Relaxed structures: amorphous SiO2/HfO2 with an oxide layer of 75% In and 25% Y

Each slab has the added oxide between SiO2 below and HfO2 above. Learned potentials melted, quenched and relaxed it. DFT then relaxed only its middle, for up to 12 steps.

A slab (Hf24In6O108Si24Y2), relaxed in r2SCAN:
164
Lattice="10.5 0 0 0 10.5 0 0 0 29" pbc="T T F"
O 2.121 7.28 5.146
O 0.8 4.905 5.162
O 0.813 2.128 5.508
O 10.127 7.461 5.517
O 3.674 9.359 5.451
O 4.831 1.484 5.556
O 3.021 3.514 5.623
Si 0.868 6.426 5.73
O 6.137 9.443 5.787
Si 1.425 3.586 5.911
O 0.05 10.174 5.92
Si 4.831 10.38 6.03
Si 3.241 7.932 6.118
Si 4.372 2.923 6.311
O 5.405 4.219 6.296
O 4.287 6.705 6.303
O 6.742 6.724 6.539
Si 9.913 8.779 6.471
Si 0.687 0.964 6.657
O 8.355 8.876 6.701
Si 6.857 8.357 6.783
Si 5.452 5.758 6.909
O 1.055 6.288 7.349
O 2.126 0.716 7.4
O 1.073 3.748 7.486
O 2.691 8.242 7.636
O 4.603 10.493 7.622
O 10.264 1.556 7.881
O 4.023 2.496 7.855
O 0.096 8.623 7.933
Si 1.317 7.613 8.239
Si 3.498 0.993 8.252
O 6.269 8.581 8.269
O 5.309 5.519 8.516
Si 0.381 2.865 8.64
O 9.578 3.298 9.571
O 1.534 2.497 9.686
O 1.529 7.34 9.801
O 3.474 0.732 9.908
Si 6.468 8.64 9.869
Si 5.522 5.779 10.053
O 9.243 0.702 10.235
O 8.018 8.89 10.223
O 6.686 4.774 10.507
O 5.972 7.249 10.477
O 5.477 9.713 10.602
O 4.085 5.456 10.71
Si 9.132 2.243 10.752
Si 9.099 9.798 11.021
O 0.105 9.115 11.078
Si 4.052 10.242 11.096
O 7.562 2.432 11.175
Si 1.447 8.203 11.153
O 2.839 9.145 11.381
Y 1.898 2.175 11.716
Si 6.68 3.682 11.684
O 10.18 2.345 12.009
O 5.069 3.427 12.014
Si 3.965 4.68 12.117
O 2.407 4.262 12.339
O 4.244 0.613 12.501
O 1.476 7.264 12.466
O 8.548 10.115 12.514
O 8.237 6.861 12.933
O 7.415 4.292 12.956
O 1.554 0.57 13.159
O 4.396 5.69 13.273
In 10.052 0.849 13.676
Si 8.222 5.468 13.715
Hf 1.123 5.562 13.761
O 9.766 4.985 13.983
In 8.083 8.582 14.033
Y 2 9.034 14.037
Si 4.529 1.107 14.094
O 3.776 2.533 14.336
O 10.251 9.26 14.268
O 6.104 1.273 14.467
O 6.038 8.279 14.524
O 8.638 2.197 14.556
Hf 5.27 6.409 14.875
O 1.939 4.256 15.013
O 3.878 0.02 15.132
O 7.265 5.613 15.07
O 1.147 6.967 15.088
Si 7.519 1.277 15.287
O 3.607 7.623 15.353
Si 3.321 3.602 15.544
O 8.032 10.244 15.507
O 0.178 1.144 15.86
O 4.454 4.709 15.899
O 8.688 7.716 16.041
O 1.615 9.473 16.136
In 4.977 8.988 16.287
Hf 10.016 9.259 16.311
In 9.673 2.872 16.511
In 2.071 0.923 16.707
O 7.579 1.822 16.837
O 3.083 2.714 16.886
O 5.721 6.843 16.898
Hf 2.057 7.356 16.878
Hf 7.782 6.212 17.086
O 9.206 4.77 17.316
O 0.342 7.977 17.694
O 2.687 5.751 17.77
O 3.359 8.631 17.904
O 6.154 9.52 17.897
O 6.508 4.6 17.991
Hf 4.63 5.473 18.124
O 9.484 10.099 18.072
O 0.392 2.947 18.215
Hf 7.637 0.254 18.282
O 2.629 0.888 18.774
O 7.849 7.338 18.76
In 2.43 2.947 19.276
Hf 9.996 4.558 19.307
O 6.966 1.616 19.438
O 10.217 6.452 19.533
Hf 9.786 8.336 19.526
Hf 2.873 9.576 19.549
Hf 6.462 3.418 19.636
O 4.426 3.88 19.557
O 5.044 6.7 19.581
Hf 6.226 8.242 19.678
O 8.152 4.323 20.135
O 0.981 9.369 20.125
O 7.973 9.518 20.072
O 1.264 4.337 20.178
O 4.732 9.612 20.192
O 2.836 3.043 21.765
O 6.333 3.045 21.767
O 9.835 3.039 21.769
O 2.835 8.291 21.781
O 6.334 8.292 21.781
O 9.835 8.288 21.78
O 2.836 0.317 21.969
O 6.338 0.317 21.971
O 9.836 0.312 21.974
O 2.835 5.569 21.966
O 6.341 5.569 21.971
O 9.838 5.567 21.967
Hf 1.086 4.455 22.251
Hf 4.587 4.457 22.251
Hf 8.088 4.455 22.255
Hf 1.087 9.703 22.265
Hf 4.586 9.704 22.265
Hf 8.085 9.702 22.267
Hf 2.837 1.793 23.351
Hf 6.337 1.793 23.352
Hf 9.837 1.788 23.353
Hf 2.837 7.036 23.36
Hf 6.338 7.038 23.362
Hf 9.838 7.035 23.36
O 1.089 3.083 23.722
O 4.583 3.085 23.722
O 8.082 3.082 23.724
O 1.087 8.33 23.736
O 4.585 8.33 23.736
O 8.082 8.329 23.738
O 1.087 0.645 23.783
O 4.587 0.646 23.782
O 8.087 0.644 23.787
O 1.086 5.889 23.782
O 4.586 5.89 23.78
O 8.092 5.889 23.785

A slab (Hf24In6O108Si24Y2), relaxed in r2SCAN:
164
Lattice="10.5 0 0 0 10.5 0 0 0 29" pbc="T T F"
O 8.537 1.519 5.241
O 7.318 6.586 5.343
O 7.627 9.33 5.277
O 8.149 4.062 5.516
O 9.685 7.836 5.473
O 0.241 3.421 5.584
O 1.026 5.926 5.747
Si 9.214 2.897 5.9
O 5.529 4.662 5.888
Si 8.112 7.9 5.907
Si 7.677 0.293 5.972
O 2.837 4.144 6.135
Si 7.079 5.138 6.078
Si 0.442 7.311 6.326
O 6.146 0.677 6.405
Si 1.261 4.443 6.385
O 1.574 8.473 6.592
Si 4.309 4.074 6.814
O 4.557 2.524 7.126
O 8.451 0.153 7.39
O 9.367 2.627 7.498
O 7.882 7.853 7.528
Si 5.653 1.527 7.725
O 7.405 5.312 7.669
O 10.353 6.924 7.777
O 3.285 7.091 7.89
O 0.984 4.418 8.005
Si 2.449 8.462 7.975
O 4.376 4.827 8.248
Si 8.473 1.536 8.258
O 7.002 2.208 8.328
O 3.362 9.729 8.323
Si 7.291 6.694 8.518
O 5.745 7.101 8.666
Si 4.351 6.326 8.824
O 5.051 0.844 9.075
O 1.475 8.384 9.247
Si 0.245 7.368 9.304
Si 3.614 0.255 9.52
Si 0.361 4.467 9.496
O 2.469 1.378 9.63
O 9.271 4.12 9.716
O 9.062 1.231 9.772
O 7.938 6.501 9.941
O 0.57 5.977 10.065
O 3.826 6.343 10.338
O 9.715 8.092 10.286
O 1.336 3.611 10.432
Si 1.965 2.223 10.943
O 3.644 9.92 10.911
O 6.646 3.879 10.964
Si 8.248 4.054 11.018
Si 8.838 7.089 11.236
Si 9.511 1.402 11.355
O 0.652 1.416 11.543
O 3.265 2.465 11.878
O 8.915 2.844 11.892
O 8.651 5.439 11.888
Si 4.195 6.56 11.873
O 7.824 8.122 11.99
O 5.777 6.645 12.089
O 1.321 8.891 12.055
In 5.015 3.508 12.207
Si 2.873 9.323 12.2
O 8.861 0.336 12.392
O 3.607 7.89 12.53
O 3.726 5.224 12.665
O 9.966 7.192 12.686
Si 6.742 7.544 12.999
Si 0.574 8.215 13.322
O 3.006 10.264 13.476
O 6.256 8.858 13.815
O 0.622 4.339 13.933
In 9.316 5.535 13.875
O 5.925 3.329 14.026
In 2.313 5.476 14.189
O 7.342 6.555 14.178
O 10.374 9.399 14.228
Hf 8.335 10.256 14.218
O 1.442 7.321 14.332
O 6.651 0.824 14.565
Y 4.597 10.132 14.809
Si 6.072 2.247 15.19
O 9.353 1.175 15.401
In 0.04 3.096 15.504
O 4.588 1.695 15.68
O 9.109 4.645 15.67
In 0.791 10.472 15.743
O 3.431 5.082 15.78
In 6.481 7.573 15.813
O 8.226 8.866 15.797
O 4.64 8.402 16.032
O 1.643 1.898 16.052
O 7.069 2.589 16.446
O 2.605 10.021 16.598
Hf 3.297 1.566 17.332
Hf 8.401 1.513 17.511
O 7.464 6.933 17.523
O 10.045 10.327 17.609
O 9.796 3.07 17.693
Hf 3.557 5.114 17.678
Y 8.864 5.215 17.739
O 10.058 7.112 17.715
O 7.354 10.316 17.703
O 4.484 3.236 17.802
O 4.901 6.742 17.764
Hf 3.61 8.518 17.864
Hf 8.618 8.66 17.9
O 4.554 10.484 17.904
O 2.382 6.762 18.096
O 1.923 4.075 18.16
O 1.896 1.485 18.9
O 7.206 1.846 19.113
O 7.146 4.908 19.114
O 1.946 8.902 19.147
Hf 0.788 7.09 19.245
Hf 0.616 3.202 19.27
Hf 5.814 3.317 19.326
Hf 6.157 6.76 19.282
Hf 0.679 10.426 19.336
Hf 6.01 10.425 19.274
O 7.231 8.551 19.437
O 10.254 5.135 19.647
O 4.704 8.58 19.661
O 9.932 8.675 19.747
O 9.916 1.532 19.804
O 4.636 5.099 19.763
O 4.763 1.587 19.858
O 0.63 3.347 21.42
O 5.877 3.352 21.399
O 0.628 6.851 21.422
O 5.875 6.856 21.401
O 0.63 10.354 21.421
O 5.875 10.363 21.397
O 8.602 3.349 21.607
O 3.348 3.354 21.603
O 3.346 6.855 21.599
O 8.603 6.852 21.61
O 3.346 10.355 21.601
O 8.602 10.351 21.605
Hf 4.465 1.605 21.882
Hf 9.72 1.6 21.902
Hf 4.464 5.105 21.883
Hf 9.717 5.1 21.904
Hf 4.463 8.607 21.88
Hf 9.719 8.603 21.904
Hf 7.125 3.35 22.988
Hf 1.885 3.351 23.002
Hf 1.885 6.853 23.002
Hf 7.126 6.853 22.989
Hf 1.885 10.353 23.002
Hf 7.126 10.354 22.986
O 0.589 1.604 23.379
O 3.034 1.602 23.419
O 5.833 1.609 23.358
O 8.275 1.599 23.421
O 0.588 5.102 23.378
O 3.032 5.104 23.417
O 5.832 5.107 23.356
O 8.272 5.1 23.42
O 0.589 8.604 23.379
O 3.033 8.603 23.418
O 5.833 8.612 23.351
O 8.273 8.603 23.422

A slab (Hf24In6O108Si24Y2), relaxed in r2SCAN:
164
Lattice="10.5 0 0 0 10.5 0 0 0 29" pbc="T T F"
O 0.289 7.352 5.235
O 8.168 8.371 5.234
O 7.539 0.433 5.394
O 8.546 5.795 5.443
O 2.95 8.216 5.44
O 5.524 9.154 5.365
O 7.878 3.098 5.769
Si 9.219 7.242 5.768
Si 7.068 9.426 5.835
O 3.415 0.221 6.096
O 10.325 4.081 6.14
Si 4.06 9.236 6.095
O 9.895 1.526 6.162
Si 1.636 7.568 6.161
Si 8.265 1.59 6.271
O 1.94 2.366 6.289
Si 8.732 4.411 6.262
Si 0.412 2.685 6.705
O 2.099 6.208 6.934
Si 2.875 1.327 7.139
O 9.375 7.399 7.385
O 1.203 8.597 7.351
O 7.112 9.356 7.467
O 4.313 8.902 7.646
O 7.849 1.303 7.849
O 4.19 2.051 7.785
O 8.316 4.594 7.806
Si 10.303 8.498 8.149
O 9.588 9.929 8.099
O 1.874 0.763 8.329
O 0.317 2.795 8.334
O 5.764 4.244 8.335
O 3.12 4.274 8.359
Si 2.657 5.803 8.409
Si 8.041 10.284 8.435
Si 4.426 3.384 8.688
O 3.954 6.67 8.865
Si 7.198 4.729 8.974
Si 4.001 8.274 9.087
Si 1.101 1.746 9.38
O 1.403 5.829 9.408
O 6.956 6.12 9.714
O 0.037 8.18 9.708
O 2.652 8.64 9.925
O 7.513 10.116 9.93
O 7.866 3.719 10.105
O 5.208 8.666 10.073
O 10.43 1.105 10.312
O 2.344 2.068 10.376
O 4.539 3.467 10.358
Si 1.261 8.369 10.747
Si 6.245 9.656 10.863
Si 1.077 5.541 10.95
O 10.223 4.722 11.153
O 5.594 0.565 11.387
Si 8.702 4.155 11.407
O 2.191 4.543 11.629
O 1.243 7 11.648
Si 3.817 4.026 11.686
Y 6.322 6.701 11.696
O 1.099 9.664 11.675
Si 0.118 0.5 11.832
In 3.276 0.914 11.926
O 6.776 8.745 12.04
O 7.924 5.311 12.24
O 9.203 0.114 12.44
O 4.537 5.322 12.388
In 7.436 1.202 12.501
O 8.72 2.932 12.477
O 1.144 1.42 12.702
O 3.611 2.839 12.775
In 1.624 3.253 13.475
O 3.67 10.397 13.62
O 6.272 2.498 13.738
In 7.288 4.219 13.939
O 6.498 6.387 14.082
O 8.957 8.192 14.105
O 3.972 7.798 14.201
O 7.352 0.038 14.338
In 4.007 5.798 14.465
Si 3.577 9.264 14.785
Si 8.646 9.644 14.759
O 0.335 2.917 15.007
O 2.253 4.574 14.964
O 9.809 0.248 15.157
O 8.636 5.045 15.291
Hf 7.887 6.909 15.28
Y 6.071 1.302 15.536
O 2.178 9.176 15.585
Si 9.864 1.784 15.664
O 8.366 2.414 15.841
O 5.086 4.714 15.815
O 4.817 9.84 15.822
O 8.092 8.886 16.194
Hf 1.459 3.765 16.807
O 0.129 2.008 17.092
O 3.229 2.781 17.135
Hf 8.317 4.079 17.241
O 7.338 5.985 17.233
O 6.442 3.155 17.44
O 10.244 4.876 17.546
In 1.533 9.408 17.51
O 6.633 0.454 17.57
Hf 4.614 4.17 17.618
O 2.792 5.262 17.562
O 3.118 0.295 17.734
Hf 4.813 9.672 17.87
O 10.069 10.165 17.903
O 3.586 8.182 18.179
Hf 8.201 9.465 18.161
O 1.085 7.576 18.443
O 6.341 8.445 18.496
O 8.551 2.671 18.777
O 1.36 2.786 18.997
Hf 2.893 6.582 19.05
O 8.717 7.752 19.009
Hf 10.268 1.42 19.07
Hf 3.039 1.683 19.136
Hf 6.629 1.803 19.13
Hf 10.184 6.275 19.09
Hf 6.854 6.639 19.085
O 4.936 5.691 19.222
O 4.792 2.82 19.302
O 4.968 0.266 19.607
O 8.346 5.288 19.581
O 1.421 0.252 19.656
O 8.278 0.31 19.655
O 1.361 5.422 19.738
O 3.133 6.645 21.249
O 3.141 1.397 21.255
O 6.637 1.394 21.253
O 10.14 1.392 21.253
O 6.64 6.643 21.251
O 10.142 6.642 21.251
O 3.138 4.119 21.444
O 6.64 4.117 21.445
O 10.14 4.114 21.44
O 3.14 9.371 21.445
O 6.639 9.367 21.443
O 10.14 9.366 21.442
Hf 1.388 5.237 21.733
Hf 4.889 5.235 21.732
Hf 8.391 5.234 21.733
Hf 1.39 10.487 21.736
Hf 4.89 10.488 21.737
Hf 8.39 10.485 21.735
Hf 6.639 2.649 22.836
Hf 10.139 2.65 22.835
Hf 3.139 2.651 22.837
Hf 3.138 7.899 22.833
Hf 6.639 7.9 22.833
Hf 10.14 7.899 22.834
O 1.39 1.359 23.208
O 4.89 1.36 23.21
O 8.389 1.358 23.205
O 1.389 6.608 23.207
O 4.885 6.609 23.2
O 8.391 6.608 23.203
O 1.387 3.801 23.262
O 4.889 3.801 23.262
O 8.391 3.8 23.263
O 4.89 9.05 23.262
O 8.388 9.049 23.262
O 1.388 9.05 23.263

A slab (Hf24In6O108Si24Y2), relaxed in r2SCAN:
164
Lattice="10.5 0 0 0 10.5 0 0 0 29" pbc="T T F"
O 8.62 4.161 5.271
O 0.747 5.16 5.429
O 5.714 4.137 5.463
O 2.702 7.331 5.556
O 5.277 7.773 5.743
O 3.892 2.138 5.891
Si 7.195 4.681 5.941
O 7.341 6.293 5.88
Si 10.064 4.243 6.09
Si 2.022 5.938 6.146
O 3.81 9.864 6.068
O 3.202 4.806 6.179
Si 4.367 3.67 6.314
Si 3.845 8.242 6.311
O 0.061 2.708 6.44
O 7.486 8.92 6.529
Si 6.628 7.547 6.597
O 9.301 0.423 6.709
Si 3.911 0.792 6.849
O 9.757 8.275 7.442
Si 8.727 9.537 7.36
O 7.202 4.192 7.479
O 9.688 4.899 7.542
O 1.394 6.51 7.528
Si 9.943 1.676 7.564
O 5.21 1.019 7.845
O 2.667 0.768 7.859
O 4.679 3.568 7.903
O 3.847 7.892 7.915
O 6.277 7.185 8.164
Si 0.535 7.675 8.249
Si 8.517 4.153 8.399
O 8.979 2.593 8.515
O 1.433 8.998 8.493
O 0.371 0.977 8.695
Si 5.148 2.332 8.832
O 8.257 10.079 8.811
Si 1.675 0.043 8.896
Si 4.896 7.31 9.021
O 6.427 2.643 9.702
O 0.134 7.058 9.702
O 5.136 8.773 9.767
O 4.009 2.042 9.959
O 8.292 4.4 9.97
O 4.58 6.324 10.273
Si 8.463 0.017 10.361
O 2.314 0.06 10.378
Si 7.644 3.018 10.695
O 8.428 1.589 10.799
O 9.801 9.876 10.933
Si 3.46 0.979 11.032
Si 5.707 9.266 11.166
O 7.219 9.796 11.179
Si 10.449 6.704 11.273
O 4.772 0.073 11.597
O 0.241 5.196 11.721
Si 4.67 6.656 11.923
O 8.97 7.026 11.896
O 5.646 7.963 12.149
O 7.359 3.58 12.152
O 0.819 7.87 12.203
O 3 1.731 12.361
O 3.246 7.174 12.485
O 5.205 5.332 12.688
In 9.449 9 12.706
In 8.992 4.813 12.796
Si 2.108 8.094 13.211
O 2.412 9.655 13.526
Y 5.077 1.41 13.617
O 10.089 0.384 13.728
O 7.456 0.748 13.679
O 9.514 2.924 13.699
In 1.638 1.129 13.912
Si 8.877 1.461 14.046
Si 5.914 4.862 14.117
O 7.424 5.505 14.195
O 8.526 8.383 14.414
O 5.897 3.31 14.63
O 1.808 7.601 14.717
O 5.041 10.078 14.8
O 3.444 1.758 14.877
O 9.857 5.289 14.893
O 5.125 5.785 15.207
In 6.991 9.691 15.181
O 8.615 1.829 15.643
O 1.015 2.374 15.55
O 2.759 4.532 15.575
Hf 8.311 6.804 15.566
Hf 9.907 3.474 15.864
In 1.194 6.075 15.945
Y 3.291 9.191 16.07
Si 3.938 5.449 16.235
O 6.792 7.923 16.257
Hf 2.973 2.555 16.606
O 9.956 7.161 16.656
O 3.245 6.813 16.765
O 2.417 0.541 16.905
Hf 6.89 2.147 16.889
O 7.306 0.182 17.026
O 0.61 4.47 17.232
O 8.269 3.655 17.303
O 4.899 1.799 17.44
O 4.42 4.397 17.409
O 10.119 10.106 17.469
O 4.839 9.402 17.698
O 6.583 6.133 18.001
O 1.776 8.905 18.02
Hf 6.368 8.067 18.25
Hf 10.373 8.147 18.356
O 1.983 2.505 18.466
Hf 1.207 0.484 18.555
O 8.362 8.429 18.556
Hf 8.551 0.038 18.808
O 7.151 1.79 18.873
Hf 4.955 0.391 18.979
O 9.802 1.7 18.993
O 1.122 6.557 18.951
Hf 1.401 4.412 19.119
Hf 5.184 5.246 19.138
O 4.681 7.193 19.229
Hf 8.518 3.307 19.369
In 2.752 7.79 19.499
O 6.577 9.869 19.678
O 3.185 10.316 19.735
O 10.089 4.462 19.85
O 3.242 4.855 19.816
O 10.339 9.749 19.839
O 6.822 4.365 19.864
O 1.51 3.195 21.47
O 5.009 3.2 21.468
O 8.517 3.195 21.47
O 1.514 8.444 21.478
O 5.012 8.449 21.475
O 8.521 8.444 21.479
O 1.509 0.472 21.673
O 5.011 0.474 21.667
O 8.514 0.47 21.672
O 1.512 5.723 21.671
O 5.013 5.727 21.663
O 8.514 5.723 21.667
Hf 3.263 4.612 21.951
Hf 6.762 4.613 21.951
Hf 10.263 4.61 21.956
Hf 3.26 9.861 21.96
Hf 6.761 9.861 21.959
Hf 10.263 9.858 21.964
Hf 1.51 1.95 23.058
Hf 5.01 1.95 23.052
Hf 8.511 1.947 23.056
Hf 1.513 7.195 23.062
Hf 5.014 7.197 23.057
Hf 8.516 7.194 23.061
O 3.26 3.245 23.426
O 6.759 3.244 23.422
O 10.261 3.243 23.431
O 3.261 8.492 23.434
O 6.764 8.492 23.431
O 10.266 8.491 23.44
O 3.261 0.804 23.482
O 6.759 0.804 23.48
O 10.259 0.802 23.486
O 3.266 6.05 23.479
O 10.262 6.048 23.483
O 6.763 6.05 23.478

A slab (Hf24In6O108Si24Y2), relaxed in r2SCAN:
164
Lattice="10.5 0 0 0 10.5 0 0 0 29" pbc="T T F"
O 6.755 5.609 5.31
O 3.919 6.022 5.3
O 9.316 6.219 5.317
O 10.026 8.776 5.316
O 8.464 3.611 5.484
O 1.366 6.71 5.483
O 8.96 0.891 5.699
Si 8.218 5.173 5.883
Si 10.4 7.28 5.884
O 2.693 2.35 5.997
Si 5.292 5.45 5.983
O 5.055 3.831 6.051
O 0.951 0.298 6.164
Si 9.948 10.167 6.167
Si 2.692 6.386 6.334
Si 8.991 2.382 6.403
O 4.995 1.237 6.691
Si 4.161 2.634 6.669
O 0.071 2.704 6.676
Si 1.38 1.749 6.762
O 3.12 7.67 7.228
O 5.299 9.043 7.302
O 2.547 5.173 7.427
O 5.401 6.365 7.35
O 8.339 5.241 7.502
O 10.437 7.407 7.515
O 9.418 9.768 7.665
Si 5.199 0.071 7.817
O 8.08 2.36 7.757
Si 4.609 7.704 7.885
O 3.86 3.095 8.191
O 1.715 1.569 8.326
O 6.625 0.3 8.525
Si 9.597 8.398 8.515
O 3.906 0.121 8.796
Si 3.162 4.442 8.755
O 8.208 7.57 8.784
Si 8.342 5.941 8.943
Si 7.561 1.544 9.03
Si 2.568 0.819 9.546
O 4.538 7.673 9.532
O 4.346 5.116 9.631
O 0.088 8.477 9.706
O 1.915 4.397 9.799
O 7.155 5.306 9.821
O 9.721 5.757 9.833
O 8.905 1.245 9.912
O 6.654 2.456 10.025
O 1.562 10.259 10.288
Si 4.396 6.428 10.562
O 3.075 1.884 10.666
Si 0.406 9.225 11.101
Si 2.062 4.881 11.325
Si 7.004 5.442 11.422
Si 9.931 6.188 11.39
O 2.929 6.355 11.383
Si 9.125 0.916 11.491
O 9.396 9.83 11.494
Si 6.558 2.443 11.642
O 5.64 6.339 11.617
O 0.168 7.566 11.862
O 0.588 5.141 12
O 8.401 6.078 11.99
O 5.128 1.906 12.093
O 7.773 1.494 12.224
O 2.906 3.873 12.229
O 6.786 4.004 12.162
O 10.458 1.463 12.295
Si 3.517 2.298 12.277
O 1.191 9.551 12.569
O 2.563 1.2 13.026
Si 1.102 0.594 13.141
Y 1.983 7.561 13.502
O 4.096 2.806 14.022
O 3.612 6.405 14.378
O 0.606 0.413 14.662
O 8.95 3.247 14.669
O 8.746 6.043 14.661
O 2.929 9.041 14.737
In 3.299 4.441 14.944
In 7.233 4.642 15.005
In 10.352 4.745 15
O 0.793 6.737 15.116
In 9.349 1.348 15.336
In 4.749 1.352 15.331
O 1.449 3.464 15.255
O 5.532 9.852 15.316
In 9.361 7.866 15.438
O 8.539 9.835 15.403
Hf 4.529 7.963 15.523
O 6.229 2.942 15.603
O 6.056 6.453 15.581
Y 1.778 9.975 16.571
O 3.002 1.451 16.72
Hf 7.047 9.914 16.891
O 8.064 1.342 17.026
O 2.771 4.827 17.045
O 3.05 7.827 16.967
O 0.235 1.3 17.139
O 8.029 7.966 17.078
O 7.899 4.69 17.161
O 0.177 4.786 17.23
O 0.232 8.245 17.187
O 5.583 1.072 17.367
Hf 1.503 2.951 17.368
O 5.538 8.284 17.366
O 5.435 4.667 17.508
Hf 1.477 6.5 17.549
Hf 6.666 2.925 17.66
Hf 6.649 6.41 17.651
O 2.867 9.959 18.517
O 8.098 9.946 18.681
Hf 4.074 1.101 18.769
Hf 9.388 1.159 18.769
O 2.879 2.928 18.849
Hf 3.971 4.709 18.834
Hf 9.275 4.695 18.785
Hf 4.06 8.293 18.84
Hf 9.342 8.271 18.803
O 8.18 2.933 19.03
O 0.202 2.976 19.142
O 8.158 6.434 19.051
O 2.816 6.458 19.06
O 0.178 6.497 19.185
O 5.372 2.871 19.273
O 5.357 6.51 19.258
O 0.033 9.969 19.296
O 5.248 9.944 19.358
O 4.208 1.203 20.917
O 9.458 1.208 20.914
O 4.212 4.704 20.917
O 9.461 4.709 20.916
O 4.213 8.209 20.92
O 9.465 8.201 20.917
O 1.483 1.203 21.11
O 6.732 1.204 21.113
O 1.486 4.704 21.112
O 6.736 4.705 21.111
O 1.491 8.203 21.111
O 6.739 8.202 21.113
Hf 0.369 2.954 21.398
Hf 5.618 2.955 21.401
Hf 0.371 6.455 21.401
Hf 5.622 6.453 21.401
Hf 0.371 9.952 21.397
Hf 5.619 9.952 21.402
Hf 2.954 1.202 22.499
Hf 8.203 1.204 22.499
Hf 2.954 4.701 22.501
Hf 8.206 4.704 22.5
Hf 2.957 8.202 22.502
Hf 8.208 8.203 22.501
O 1.805 2.951 22.927
O 4.245 2.953 22.869
O 7.055 2.955 22.928
O 9.496 2.956 22.867
O 1.808 6.454 22.931
O 4.249 6.451 22.87
O 7.059 6.453 22.93
O 9.499 6.454 22.873
O 1.806 9.952 22.926
O 4.249 9.954 22.875
O 7.057 9.952 22.927
O 9.498 9.956 22.865

A slab (Hf24In6O108Si24Y2), relaxed in r2SCAN:
164
Lattice="10.5 0 0 0 10.5 0 0 0 29" pbc="T T F"
O 10.09 9.16 5.103
O 9.346 1.275 5.187
O 10.116 6.56 5.172
O 9.196 4.045 5.318
O 2.081 8.043 5.412
Si 0.441 7.893 5.684
O 7.469 5.895 5.853
Si 9.2 10.285 5.878
Si 9.087 5.543 5.963
O 4.703 9.292 6.002
O 7.614 9.796 5.975
Si 9.341 2.633 6.107
O 5.853 1.203 6.169
O 4.55 5.86 6.159
Si 3.198 8.731 6.484
Si 6.062 10.117 6.514
O 5.995 3.833 6.63
Si 6.083 5.442 6.626
O 0.166 2.857 7.009
Si 6.465 2.39 7.112
O 8.076 2.392 7.087
O 2.293 9.936 7.078
O 0.282 7.858 7.325
O 10.027 10.475 7.284
O 1.754 5.787 7.427
Si 3.392 6.002 7.36
O 9.614 5.577 7.54
O 3.493 7.612 7.637
Si 1.002 10.329 7.978
O 6.267 6.156 8.069
Si 0.398 6.431 8.136
O 6.15 9.936 8.13
O 3.85 4.76 8.33
O 1.461 1.271 8.559
O 6.029 2.026 8.629
Si 0.568 2.601 8.551
O 1.52 3.755 9.147
Si 6.407 0.57 9.295
O 9.735 2.623 9.432
O 0.983 9.487 9.391
Si 2.96 4.3 9.621
Si 6.33 6.299 9.667
O 0.291 6.417 9.728
O 7.893 0.812 9.872
O 5.848 7.819 9.97
O 3.442 9.033 10.188
O 2.662 5.681 10.447
O 7.677 5.762 10.394
Si 8.701 2.079 10.523
O 5.438 5.175 10.492
O 5.568 10.452 10.537
O 3.589 3.114 10.553
Si 4.963 8.945 10.693
Si 1.92 9.327 10.709
O 7.7 3.248 11.037
Si 1.313 6.416 10.985
Si 6.785 4.596 11.342
O 1.459 7.945 11.434
O 9.588 1.477 11.735
O 1.88 10.465 11.851
Si 4.053 3.081 12.092
O 5.605 3.534 12.288
O 5.007 8.572 12.28
O 0.99 5.623 12.394
O 7.042 5.345 12.812
O 4.202 1.694 12.957
O 3.018 3.991 12.966
O 3.336 6.617 13.055
Si 2.314 5.391 13.322
In 8.942 1.187 13.539
Si 4.29 7.835 13.51
In 2.928 0.192 13.564
Si 6.944 6.3 14.05
O 8.066 7.426 14.064
Y 6.028 2.524 14.231
O 8.284 3.084 14.255
O 7.064 0.603 14.355
O 5.436 6.963 14.377
O 3.566 8.934 14.412
O 2.028 5.414 14.93
O 9.791 0.234 15.173
O 2.517 1.101 15.417
O 7.026 5.382 15.476
O 4.608 3.508 15.624
In 8.811 7.359 15.915
Hf 8.592 3.903 15.986
O 9.846 5.503 16.087
In 7.915 0.242 16.204
Y 4.768 5.654 16.258
O 0.18 8.018 16.447
In 0.793 0.769 16.502
Hf 1.281 6.299 16.521
O 10.055 2.683 16.638
O 7.202 2.338 16.684
O 7.472 8.757 16.723
In 3.495 2.336 16.861
O 3.096 7.115 16.913
O 1.755 2.146 17.938
O 1.625 9.76 17.852
O 1.531 4.894 17.992
O 5.599 6.767 17.955
O 9.167 10.458 17.959
O 5.068 4.36 18.137
O 8.386 4.237 18.18
O 5.07 9.381 18.218
O 4.82 1.696 18.378
Hf 0.209 3.304 18.416
Hf 10.408 8.779 18.415
Hf 6.508 3.009 18.464
O 8.829 7.264 18.542
Hf 3.171 8.54 18.466
Hf 6.8 8.189 18.557
O 1.252 7.404 18.92
Hf 5.166 0.242 19.738
O 6.977 1.537 19.714
Hf 8.447 5.595 19.745
Hf 5.118 5.656 19.735
O 9.972 2.097 19.758
O 3.556 6.97 19.762
Hf 8.785 0.604 19.883
Hf 1.885 5.725 19.866
O 10.401 4.803 20.074
O 6.842 6.814 20.114
O 6.899 9.573 20.126
O 6.806 4.287 20.195
O 10.087 9.512 20.244
O 3.49 9.693 20.19
O 3.386 4.46 20.269
O 1.604 0.313 21.899
O 5.115 0.308 21.903
O 8.615 0.312 21.901
O 1.598 5.561 21.896
O 5.114 5.557 21.898
O 8.603 5.563 21.899
O 1.604 3.037 22.09
O 5.107 3.031 22.087
O 8.604 3.036 22.092
O 1.609 8.287 22.085
O 5.112 8.284 22.091
O 8.61 8.285 22.096
Hf 3.355 4.15 22.377
Hf 6.856 4.154 22.382
Hf 10.353 4.155 22.38
Hf 3.36 9.403 22.383
Hf 6.863 9.403 22.385
Hf 10.36 9.407 22.383
Hf 1.605 1.57 23.481
Hf 5.108 1.569 23.482
Hf 8.607 1.569 23.482
Hf 1.606 6.82 23.476
Hf 5.109 6.817 23.48
Hf 8.609 6.817 23.483
O 3.357 0.278 23.85
O 3.356 5.528 23.842
O 6.864 0.279 23.854
O 10.36 0.279 23.857
O 3.356 2.719 23.907
O 6.853 2.72 23.911
O 10.355 2.721 23.909
O 6.858 5.528 23.855
O 10.354 5.529 23.852
O 3.357 7.967 23.908
O 6.857 7.969 23.913
O 10.363 7.97 23.909
